Relaxed structures from a DFT study of a single Cu adatom on Cu(111) under 1.5% of biaxial compression

They can include metastable forms and reference structures, such as a clean host or a free molecule. Learned potentials proposed many of the starting structures, and made any amorphous part.

A clean slab (Cu64), relaxed in r2SCAN+rVV10 with the first 32 atoms held:
64
Lattice="9.9198 0 0 4.9599 8.5908 0 0 0 21.7" pbc="T T F"
Cu 1.24 0.716 2
Cu 3.72 0.716 2
Cu 6.2 0.716 2
Cu 8.68 0.716 2
Cu 2.48 2.864 2
Cu 4.96 2.864 2
Cu 7.44 2.864 2
Cu 9.92 2.864 2
Cu 3.72 5.011 2
Cu 6.2 5.011 2
Cu 8.68 5.011 2
Cu 11.16 5.011 2
Cu 4.96 7.159 2
Cu 7.44 7.159 2
Cu 9.92 7.159 2
Cu 12.4 7.159 2
Cu 2.48 1.432 4.056
Cu 4.96 1.432 4.056
Cu 7.44 1.432 4.056
Cu 9.92 1.432 4.056
Cu 3.72 3.579 4.056
Cu 6.2 3.579 4.056
Cu 8.68 3.579 4.056
Cu 11.16 3.579 4.056
Cu 4.96 5.727 4.056
Cu 7.44 5.727 4.056
Cu 9.92 5.727 4.056
Cu 12.4 5.727 4.056
Cu 6.2 7.875 4.056
Cu 8.68 7.875 4.056
Cu 11.16 7.875 4.056
Cu 13.64 7.875 4.056
Cu 0 0 6.112
Cu 2.48 0 6.112
Cu 4.96 0 6.112
Cu 7.44 0 6.112
Cu 1.24 2.148 6.112
Cu 3.72 2.148 6.112
Cu 6.2 2.148 6.112
Cu 8.68 2.148 6.112
Cu 2.48 4.295 6.112
Cu 4.96 4.295 6.112
Cu 7.44 4.295 6.112
Cu 9.92 4.295 6.112
Cu 3.72 6.443 6.112
Cu 6.2 6.443 6.112
Cu 8.68 6.443 6.112
Cu 11.16 6.443 6.112
Cu 1.24 0.716 8.168
Cu 3.72 0.716 8.168
Cu 6.2 0.716 8.168
Cu 8.68 0.716 8.168
Cu 2.48 2.864 8.168
Cu 4.96 2.864 8.168
Cu 7.44 2.864 8.168
Cu 9.92 2.864 8.168
Cu 3.72 5.011 8.168
Cu 6.2 5.011 8.168
Cu 8.68 5.011 8.168
Cu 11.16 5.011 8.168
Cu 4.96 7.159 8.168
Cu 7.44 7.159 8.168
Cu 9.92 7.159 8.168
Cu 12.4 7.159 8.168

A clean slab (Cu64), relaxed in PBEsol with the first 32 atoms held:
64
Lattice="9.9288 0 0 4.9644 8.5986 0 0 0 21.7195" pbc="T T F"
Cu 1.241 0.717 2.002
Cu 3.723 0.717 2.002
Cu 6.205 0.717 2.002
Cu 8.688 0.717 2.002
Cu 2.482 2.866 2.002
Cu 4.964 2.866 2.002
Cu 7.447 2.866 2.002
Cu 9.929 2.866 2.002
Cu 3.723 5.016 2.002
Cu 6.205 5.016 2.002
Cu 8.688 5.016 2.002
Cu 11.17 5.016 2.002
Cu 4.964 7.165 2.002
Cu 7.447 7.165 2.002
Cu 9.929 7.165 2.002
Cu 12.411 7.165 2.002
Cu 2.482 1.433 4.059
Cu 4.964 1.433 4.059
Cu 7.447 1.433 4.059
Cu 9.929 1.433 4.059
Cu 3.723 3.583 4.059
Cu 6.205 3.583 4.059
Cu 8.688 3.583 4.059
Cu 11.17 3.583 4.059
Cu 4.964 5.732 4.059
Cu 7.447 5.732 4.059
Cu 9.929 5.732 4.059
Cu 12.411 5.732 4.059
Cu 6.205 7.882 4.059
Cu 8.688 7.882 4.059
Cu 11.17 7.882 4.059
Cu 13.652 7.882 4.059
Cu 0 0 6.117
Cu 2.482 0 6.117
Cu 4.964 0 6.117
Cu 7.447 0 6.117
Cu 1.241 2.15 6.117
Cu 3.723 2.15 6.117
Cu 6.205 2.15 6.117
Cu 8.688 2.15 6.117
Cu 2.482 4.299 6.117
Cu 4.964 4.299 6.117
Cu 7.447 4.299 6.117
Cu 9.929 4.299 6.117
Cu 3.723 6.449 6.117
Cu 6.205 6.449 6.117
Cu 8.688 6.449 6.117
Cu 11.17 6.449 6.117
Cu 1.241 0.717 8.176
Cu 3.723 0.717 8.176
Cu 6.205 0.717 8.176
Cu 8.688 0.717 8.176
Cu 2.482 2.866 8.176
Cu 4.964 2.866 8.176
Cu 7.447 2.866 8.176
Cu 9.929 2.866 8.176
Cu 3.723 5.016 8.176
Cu 6.205 5.016 8.176
Cu 8.688 5.016 8.176
Cu 11.17 5.016 8.176
Cu 4.964 7.165 8.176
Cu 7.447 7.165 8.176
Cu 9.929 7.165 8.176
Cu 12.411 7.165 8.176

A clean slab (Cu64), relaxed in RPBE with the first 32 atoms held:
64
Lattice="10.2333 0 0 5.1166 8.8623 0 0 0 22.3857" pbc="T T F"
Cu 1.279 0.739 2.063
Cu 3.837 0.739 2.063
Cu 6.396 0.739 2.063
Cu 8.954 0.739 2.063
Cu 2.558 2.954 2.063
Cu 5.117 2.954 2.063
Cu 7.675 2.954 2.063
Cu 10.233 2.954 2.063
Cu 3.837 5.17 2.063
Cu 6.396 5.17 2.063
Cu 8.954 5.17 2.063
Cu 11.512 5.17 2.063
Cu 5.117 7.385 2.063
Cu 7.675 7.385 2.063
Cu 10.233 7.385 2.063
Cu 12.792 7.385 2.063
Cu 2.558 1.477 4.184
Cu 5.117 1.477 4.184
Cu 7.675 1.477 4.184
Cu 10.233 1.477 4.184
Cu 3.837 3.693 4.184
Cu 6.396 3.693 4.184
Cu 8.954 3.693 4.184
Cu 11.512 3.693 4.184
Cu 5.117 5.908 4.184
Cu 7.675 5.908 4.184
Cu 10.233 5.908 4.184
Cu 12.792 5.908 4.184
Cu 6.396 8.124 4.184
Cu 8.954 8.124 4.184
Cu 11.512 8.124 4.184
Cu 14.071 8.124 4.184
Cu 0 0 6.299
Cu 2.558 0 6.299
Cu 5.117 0 6.299
Cu 7.675 0 6.299
Cu 1.279 2.216 6.299
Cu 3.837 2.216 6.299
Cu 6.396 2.216 6.299
Cu 8.954 2.216 6.299
Cu 2.558 4.431 6.299
Cu 5.117 4.431 6.299
Cu 7.675 4.431 6.299
Cu 10.233 4.431 6.299
Cu 3.837 6.647 6.299
Cu 6.396 6.647 6.299
Cu 8.954 6.647 6.299
Cu 11.512 6.647 6.299
Cu 1.279 0.739 8.42
Cu 3.837 0.739 8.42
Cu 6.396 0.739 8.42
Cu 8.954 0.739 8.42
Cu 2.558 2.954 8.42
Cu 5.117 2.954 8.42
Cu 7.675 2.954 8.42
Cu 10.233 2.954 8.42
Cu 3.837 5.17 8.42
Cu 6.396 5.17 8.42
Cu 8.954 5.17 8.42
Cu 11.512 5.17 8.42
Cu 5.117 7.385 8.42
Cu 7.675 7.385 8.42
Cu 10.233 7.385 8.42
Cu 12.792 7.385 8.42
